Relaxed structures: P63/mmc InSe(0001) on I-42d AgGaSe2(101)

8 cells of InSe(0001) on 3 of AgGaSe2(101), with [1-100] along [11-1]; the film is strained by +2.6% and −2.8% in the plane and +0.1% along its normal. The learned potential PET-MAD placed the film on the substrate, for up to three pairs of terminations. DFT then relaxed up to 6 Å on each side of the interface, with the rest of the substrate held and the rest of the film rigid, and the same atoms of each slab alone.

The interface (30 Ag, 30 Ga, 48 In and 108 Se atoms), relaxed in r2SCAN+rVV10:
216
Lattice="-2.9908 6.2408 0 -14.9538 -6.2408 0 0 0 64" pbc="T T F"
Se -16.352 -2.275 7.035
Se -10.371 -2.275 7.035
Se -7.38 3.966 7.035
Se -13.336 -4.644 7.855
Se -10.345 1.597 7.855
Se -4.364 1.597 7.855
Ga -15.307 -0.515 8.125
Ga -9.325 -0.515 8.125
Ga -3.344 -0.515 8.125
Ga -11.962 -2.857 8.71
Ga -8.971 3.384 8.71
Ga -2.99 3.384 8.71
Se -13.319 -0.884 9.339
Se -7.338 -0.884 9.339
Se -4.347 5.357 9.339
Ag -14.793 -5.023 10.011
Ag -11.802 1.218 10.011
Ag -5.821 1.218 10.011
Se -10.681 -3.306 10.73
Se -7.69 2.935 10.73
Se -1.709 2.935 10.73
Ag -14.954 -1.395 11.35
Ag -8.972 -1.395 11.35
Ag -5.982 4.845 11.35
Se -16.449 0.619 12.205
Se -10.468 0.619 12.205
Se -4.486 0.619 12.205
Ga -11.963 -3.792 12.7
Ga -8.972 2.449 12.7
Ga -2.991 2.449 12.7
Se -13.274 -1.873 13.356
Se -7.293 -1.873 13.356
Se -4.302 4.367 13.356
Ga -14.954 -6.196 14.012
Ga -11.963 0.045 14.012
Ga -5.981 0.045 14.012
Se -10.468 -4.365 14.507
Se -7.477 1.875 14.507
Se -1.495 1.875 14.507
Ag -14.954 -2.359 15.325
Ag -8.972 -2.359 15.325
Ag -5.981 3.882 15.325
Se -16.633 -0.44 15.981
Se -10.652 -0.44 15.981
Se -4.67 -0.44 15.981
Ag -11.963 -4.762 16.637
Ag -8.972 1.478 16.637
Ag -2.991 1.478 16.637
Se -13.458 -2.756 17.455
Se -7.477 -2.756 17.455
Se -4.486 3.485 17.455
Ga -11.963 -0.925 17.95
Ga -5.981 -0.925 17.95
Ga -2.991 5.315 17.95
Se -13.274 0.993 18.606
Se -7.293 0.993 18.606
Se -1.311 0.993 18.606
Ga -14.954 -3.329 19.262
Ga -8.972 -3.329 19.262
Ga -5.981 2.912 19.262
Se -16.449 -1.499 19.757
Se -10.468 -1.499 19.757
Se -4.486 -1.499 19.757
Ag -14.954 0.508 20.575
Ag -8.972 0.508 20.575
Ag -2.991 0.508 20.575
Se -13.642 -3.815 21.231
Se -10.652 2.426 21.231
Se -4.67 2.426 21.231
Ag -11.963 -1.896 21.887
Ag -5.981 -1.896 21.887
Ag -2.991 4.345 21.887
Se -13.458 0.111 22.705
Se -7.477 0.111 22.705
Se -1.495 0.111 22.705
Ga -14.954 -4.3 23.2
Ga -11.963 1.941 23.2
Ga -5.981 1.941 23.2
Se -16.265 -2.381 23.856
Se -10.284 -2.381 23.856
Se -7.293 3.86 23.856
Ga -14.954 -0.463 24.512
Ga -8.972 -0.463 24.512
Ga -2.991 -0.463 24.512
Se -13.458 -4.873 25.007
Se -10.468 1.368 25.007
Se -4.486 1.368 25.007
Ag -11.963 -2.867 25.825
Ag -8.972 3.374 25.825
Ag -2.991 3.374 25.825
Se -13.642 -0.948 26.481
Se -7.661 -0.948 26.481
Se -4.67 5.293 26.481
Ag -14.953 -5.284 27.148
Ag -5.979 0.949 27.137
Ag -11.984 0.973 27.136
Se -10.45 -3.224 27.937
Se -7.433 3 27.925
Se -1.476 2.986 27.952
Ga -14.928 -1.449 28.472
Ga -8.958 -1.422 28.462
Ga -5.949 4.809 28.472
Se -10.232 0.546 29.046
Se -16.199 0.528 29.065
Se -4.276 0.508 29.077
Ga -11.856 -3.818 29.798
Ga -8.881 2.447 29.762
Ga -2.913 2.389 29.802
Se -7.377 -1.906 30.228
Se -4.345 4.335 30.238
Se -13.367 -1.932 30.268
Ag -15.165 -5.727 30.695
Ag -12.194 0.465 30.668
Ag -6.262 0.48 30.709
Ag -6.041 3.211 31.67
Ag -15.07 -3.005 31.772
Se -10.998 -4.429 31.891
Ag -8.875 -3.1 31.861
Se -2.108 1.722 31.911
Se -8.092 1.85 31.897
Se -8.505 -3.456 34.696
Se -15.595 -2.637 34.725
Se -4.777 -1.874 34.691
Se -11.888 -1.128 34.662
Se -1.044 -0.365 34.696
Se -4.459 2.012 34.679
Se -12.326 -5.033 34.817
Se -8.144 0.384 34.819
In -2.103 1.733 35.917
In -13.294 -2.907 36.02
In -9.607 -1.42 36.011
In -16.716 -0.62 36.044
In -5.796 0.17 36.019
In -12.931 0.931 35.957
In -9.16 2.527 35.973
In -5.464 4.076 35.988
In -2.09 1.74 38.744
In -13.306 -2.935 38.791
In -9.574 -1.392 38.789
In -16.678 -0.611 38.803
In -5.822 0.179 38.789
In -12.925 0.959 38.761
In -9.192 2.524 38.768
In -5.456 4.077 38.776
Se -12.264 -5.016 40.043
Se -8.525 -3.456 40.043
Se -15.629 -2.676 40.043
Se -4.787 -1.895 40.043
Se -11.89 -1.115 40.043
Se -1.049 -0.335 40.043
Se -8.152 0.445 40.043
Se -4.413 2.005 40.043
Se -13.324 -2.945 43.178
Se -9.585 -1.384 43.178
Se -16.689 -0.604 43.178
Se -5.847 0.176 43.178
Se -12.95 0.956 43.178
Se -2.109 1.736 43.178
Se -9.212 2.516 43.178
Se -5.473 4.076 43.178
In -12.283 -5.017 44.446
In -8.545 -3.457 44.446
In -15.648 -2.677 44.446
In -4.806 -1.897 44.446
In -11.909 -1.117 44.446
In -1.068 -0.337 44.446
In -8.171 0.443 44.446
In -4.433 2.004 44.446
In -12.281 -5.019 47.236
In -8.542 -3.459 47.236
In -15.645 -2.679 47.236
In -4.804 -1.898 47.236
In -11.907 -1.118 47.236
In -1.065 -0.338 47.236
In -8.168 0.442 47.236
In -4.43 2.002 47.236
Se -13.32 -2.947 48.504
Se -9.582 -1.387 48.504
Se -16.685 -0.606 48.504
Se -5.843 0.174 48.504
Se -12.947 0.954 48.504
Se -2.105 1.734 48.504
Se -9.208 2.514 48.504
Se -5.47 4.074 48.504
Se -12.267 -5.014 51.636
Se -8.528 -3.454 51.636
Se -15.631 -2.674 51.636
Se -4.79 -1.894 51.636
Se -11.893 -1.114 51.636
Se -1.051 -0.333 51.636
Se -8.154 0.447 51.636
Se -4.416 2.007 51.636
In -13.307 -2.942 52.904
In -9.568 -1.382 52.904
In -16.671 -0.602 52.904
In -5.83 0.178 52.904
In -12.933 0.958 52.904
In -2.091 1.739 52.904
In -9.194 2.519 52.904
In -5.456 4.079 52.904
In -13.295 -2.941 55.701
In -9.556 -1.38 55.701
In -16.659 -0.6 55.701
In -5.818 0.18 55.701
In -12.921 0.96 55.701
In -2.079 1.74 55.701
In -9.182 2.52 55.701
In -5.444 4.08 55.701
Se -12.255 -5.015 56.971
Se -8.516 -3.454 56.971
Se -15.619 -2.674 56.971
Se -4.778 -1.894 56.971
Se -11.881 -1.114 56.971
Se -1.039 -0.334 56.971
Se -8.142 0.446 56.971
Se -4.404 2.006 56.971

The strained slab of P63/mmc InSe(0001) alone (48 In and 48 Se atoms), relaxed in r2SCAN+rVV10:
96
Lattice="-2.9908 6.2408 0 -14.9538 -6.2408 0 0 0 35.84" pbc="T T F"
Se -12.25 -5.009 6.79
Se -8.512 -3.449 6.79
Se -15.615 -2.669 6.79
Se -4.773 -1.889 6.79
Se -11.876 -1.109 6.79
Se -1.035 -0.329 6.79
Se -8.138 0.451 6.79
Se -4.399 2.012 6.79
In -13.291 -2.936 8.061
In -9.552 -1.376 8.061
In -16.655 -0.596 8.061
In -5.814 0.184 8.061
In -12.917 0.964 8.061
In -2.075 1.744 8.061
In -9.178 2.524 8.061
In -5.44 4.085 8.061
In -13.305 -2.938 10.856
In -9.566 -1.378 10.856
In -16.67 -0.598 10.856
In -5.828 0.182 10.856
In -12.931 0.962 10.856
In -2.09 1.743 10.856
In -9.193 2.523 10.856
In -5.454 4.083 10.856
Se -12.263 -5.01 12.122
Se -8.525 -3.449 12.122
Se -15.628 -2.669 12.122
Se -4.786 -1.889 12.122
Se -11.889 -1.109 12.122
Se -1.048 -0.329 12.122
Se -8.151 0.451 12.122
Se -4.412 2.011 12.122
Se -13.323 -2.938 15.257
Se -9.585 -1.378 15.257
Se -16.688 -0.598 15.257
Se -5.846 0.182 15.257
Se -12.949 0.962 15.257
Se -2.108 1.742 15.257
Se -9.211 2.522 15.257
Se -5.473 4.083 15.257
In -12.283 -5.011 16.525
In -8.544 -3.451 16.525
In -15.647 -2.671 16.525
In -4.806 -1.89 16.525
In -11.909 -1.11 16.525
In -1.067 -0.33 16.525
In -8.17 0.45 16.525
In -4.432 2.01 16.525
In -12.28 -5.012 19.316
In -8.541 -3.452 19.316
In -15.645 -2.672 19.316
In -4.803 -1.892 19.316
In -11.906 -1.112 19.316
In -1.065 -0.332 19.316
In -8.168 0.448 19.316
In -4.429 2.008 19.316
Se -13.32 -2.94 20.584
Se -9.581 -1.38 20.584
Se -16.684 -0.6 20.584
Se -5.843 0.18 20.584
Se -12.946 0.96 20.584
Se -2.104 1.74 20.584
Se -9.207 2.52 20.584
Se -5.469 4.081 20.584
Se -12.266 -5.008 23.715
Se -8.527 -3.448 23.715
Se -15.63 -2.667 23.715
Se -4.789 -1.887 23.715
Se -11.892 -1.107 23.715
Se -1.05 -0.327 23.715
Se -8.153 0.453 23.715
Se -4.415 2.013 23.715
In -13.306 -2.936 24.983
In -9.568 -1.376 24.983
In -16.671 -0.595 24.983
In -5.829 0.185 24.983
In -12.932 0.965 24.983
In -2.091 1.745 24.983
In -9.194 2.525 24.983
In -5.455 4.085 24.983
In -13.294 -2.934 27.78
In -9.555 -1.374 27.78
In -16.659 -0.594 27.78
In -5.817 0.186 27.78
In -12.92 0.966 27.78
In -2.079 1.746 27.78
In -9.182 2.527 27.78
In -5.443 4.087 27.78
Se -12.254 -5.008 29.05
Se -8.515 -3.448 29.05
Se -15.618 -2.668 29.05
Se -4.777 -1.888 29.05
Se -11.88 -1.108 29.05
Se -1.038 -0.328 29.05
Se -8.142 0.453 29.05
Se -4.403 2.013 29.05

The interface (30 Ag, 30 Ga, 48 In and 108 Se atoms), relaxed in r2SCAN+rVV10:
216
Lattice="-2.9908 6.2408 0 -14.9538 -6.2408 0 0 0 64" pbc="T T F"
Se -14.061 0.16 6.948
Se -8.079 0.16 6.948
Se -2.098 0.16 6.948
Ag -12.154 -1.287 7.494
Ag -6.172 -1.287 7.494
Ag -3.182 4.954 7.494
Ag -15.261 -4.776 8.281
Ag -12.27 1.465 8.281
Ag -6.289 1.465 8.281
Se -16.313 -2.357 8.774
Se -10.332 -2.358 8.774
Se -7.341 3.883 8.774
Ga -14.873 -0.385 9.109
Ga -8.891 -0.385 9.109
Ga -2.91 -0.385 9.109
Se -13.243 -4.753 9.883
Se -10.252 1.488 9.883
Se -4.271 1.488 9.883
Ga -11.958 -2.797 10.524
Ga -8.967 3.444 10.524
Ga -2.985 3.444 10.524
Se -13.462 -0.981 11.008
Se -7.48 -0.981 11.008
Se -4.489 5.259 11.008
Ag -14.954 -5.225 11.829
Ag -11.963 1.016 11.829
Ag -5.981 1.016 11.829
Se -10.652 -3.307 12.485
Se -7.661 2.934 12.485
Se -1.679 2.934 12.485
Ag -14.954 -1.388 13.141
Ag -8.972 -1.388 13.141
Ag -5.981 4.853 13.141
Se -16.449 0.619 13.959
Se -10.468 0.619 13.959
Se -4.486 0.619 13.959
Ga -11.963 -3.792 14.454
Ga -8.972 2.449 14.454
Ga -2.991 2.449 14.454
Se -13.274 -1.873 15.11
Se -7.293 -1.873 15.11
Se -4.302 4.367 15.11
Ga -14.954 -6.196 15.766
Ga -11.963 0.045 15.766
Ga -5.981 0.045 15.766
Se -10.468 -4.365 16.261
Se -7.477 1.875 16.261
Se -1.495 1.875 16.261
Ag -14.954 -2.359 17.079
Ag -8.972 -2.359 17.079
Ag -5.981 3.882 17.079
Se -16.633 -0.44 17.735
Se -10.652 -0.44 17.735
Se -4.67 -0.44 17.735
Ag -11.963 -4.762 18.391
Ag -8.972 1.478 18.391
Ag -2.991 1.478 18.391
Se -13.458 -2.756 19.209
Se -7.477 -2.756 19.209
Se -4.486 3.485 19.209
Ga -11.963 -0.925 19.704
Ga -5.981 -0.925 19.704
Ga -2.991 5.315 19.704
Se -13.274 0.993 20.36
Se -7.293 0.993 20.36
Se -1.311 0.993 20.36
Ga -14.954 -3.329 21.016
Ga -8.972 -3.329 21.016
Ga -5.981 2.912 21.016
Se -16.449 -1.499 21.511
Se -10.468 -1.499 21.511
Se -4.486 -1.499 21.511
Ag -14.954 0.508 22.329
Ag -8.972 0.508 22.329
Ag -2.991 0.508 22.329
Se -13.642 -3.815 22.985
Se -10.652 2.426 22.985
Se -4.67 2.426 22.985
Ag -11.963 -1.896 23.641
Ag -5.981 -1.896 23.641
Ag -2.991 4.345 23.641
Se -13.458 0.111 24.459
Se -7.477 0.111 24.459
Se -1.495 0.111 24.459
Ga -14.954 -4.3 24.954
Ga -11.963 1.941 24.954
Ga -5.981 1.941 24.954
Se -16.265 -2.381 25.61
Se -10.284 -2.381 25.61
Se -7.293 3.86 25.61
Ga -14.954 -0.463 26.266
Ga -8.972 -0.463 26.266
Ga -2.991 -0.463 26.266
Se -13.458 -4.873 26.761
Se -10.468 1.368 26.761
Se -4.486 1.368 26.761
Ag -8.951 3.374 27.645
Ag -11.935 -2.866 27.66
Ag -2.948 3.362 27.665
Se -13.677 -0.953 28.228
Se -7.685 -0.951 28.219
Se -4.688 5.285 28.226
Ag -14.752 -5.508 28.971
Ag -11.746 0.704 28.971
Ag -5.764 0.709 28.968
Se -10.279 -3.418 29.631
Se -7.304 2.814 29.615
Se -16.267 -3.394 29.669
Ga -8.962 -1.418 30.222
Ga -5.976 4.796 30.22
Ga -14.948 -1.384 30.25
Ga -12.277 -3.74 30.824
Ga -3.314 2.439 30.84
Ga -9.298 2.46 30.805
Se -4.343 0.332 31.112
Se -16.309 0.403 31.132
Se -10.312 0.357 31.125
Se -7.335 -1.987 31.849
Se -13.244 -1.885 31.826
Se -4.38 4.212 31.876
Se -14.557 -3.267 34.843
Se -10.785 -1.685 34.782
Se -7.062 -0.091 34.822
Se -14.164 0.665 34.778
Se -3.316 1.463 34.792
Se -10.418 2.201 34.832
Se -6.712 3.801 34.786
Se -2.92 5.352 34.845
In -13.117 -1.415 36.046
In -13.472 -5.311 36.103
In -9.763 -3.757 36.069
In -6.027 -2.181 36.075
In -2.285 -0.622 36.057
In -9.385 0.135 36.091
In -5.647 1.742 36.065
In -1.911 3.264 36.108
In -13.119 -1.405 38.847
In -13.487 -5.308 38.875
In -9.757 -3.747 38.858
In -6.019 -2.186 38.86
In -2.281 -0.627 38.853
In -9.381 0.149 38.868
In -5.641 1.717 38.858
In -1.907 3.273 38.876
Se -14.536 -3.235 40.127
Se -10.797 -1.675 40.127
Se -7.059 -0.114 40.127
Se -14.162 0.666 40.127
Se -3.32 1.446 40.127
Se -10.423 2.226 40.127
Se -6.685 3.786 40.127
Se -2.946 5.346 40.127
Se -13.476 -5.306 43.262
Se -9.737 -3.746 43.262
Se -5.999 -2.186 43.262
Se -13.102 -1.405 43.262
Se -2.26 -0.625 43.262
Se -9.363 0.155 43.262
Se -5.625 1.715 43.262
Se -1.886 3.275 43.262
In -14.516 -3.233 44.529
In -10.778 -1.673 44.529
In -7.039 -0.113 44.529
In -14.142 0.667 44.529
In -3.301 1.447 44.529
In -10.404 2.227 44.529
In -6.665 3.787 44.529
In -2.927 5.348 44.529
In -14.519 -3.232 47.32
In -10.78 -1.672 47.32
In -7.042 -0.111 47.32
In -14.145 0.669 47.32
In -3.303 1.449 47.32
In -10.406 2.229 47.32
In -6.668 3.789 47.32
In -2.93 5.349 47.32
Se -13.479 -5.304 48.588
Se -9.741 -3.744 48.588
Se -6.002 -2.183 48.588
Se -13.105 -1.403 48.588
Se -2.264 -0.623 48.588
Se -9.367 0.157 48.588
Se -5.628 1.717 48.588
Se -1.89 3.277 48.588
Se -14.533 -3.237 51.72
Se -10.794 -1.676 51.72
Se -7.056 -0.116 51.72
Se -14.159 0.664 51.72
Se -3.318 1.444 51.72
Se -10.421 2.224 51.72
Se -6.682 3.784 51.72
Se -2.944 5.345 51.72
In -13.493 -5.309 52.987
In -9.754 -3.748 52.987
In -6.016 -2.188 52.987
In -13.119 -1.408 52.987
In -2.277 -0.628 52.987
In -9.38 0.152 52.987
In -5.642 1.712 52.987
In -1.904 3.273 52.987
In -13.505 -5.31 55.784
In -9.766 -3.75 55.784
In -6.028 -2.19 55.784
In -13.131 -1.41 55.784
In -2.289 -0.63 55.784
In -9.393 0.151 55.784
In -5.654 1.711 55.784
In -1.916 3.271 55.784
Se -14.545 -3.236 57.054
Se -10.806 -1.676 57.054
Se -7.068 -0.116 57.054
Se -14.171 0.664 57.054
Se -3.33 1.444 57.054
Se -10.433 2.225 57.054
Se -6.694 3.785 57.054
Se -2.956 5.345 57.054
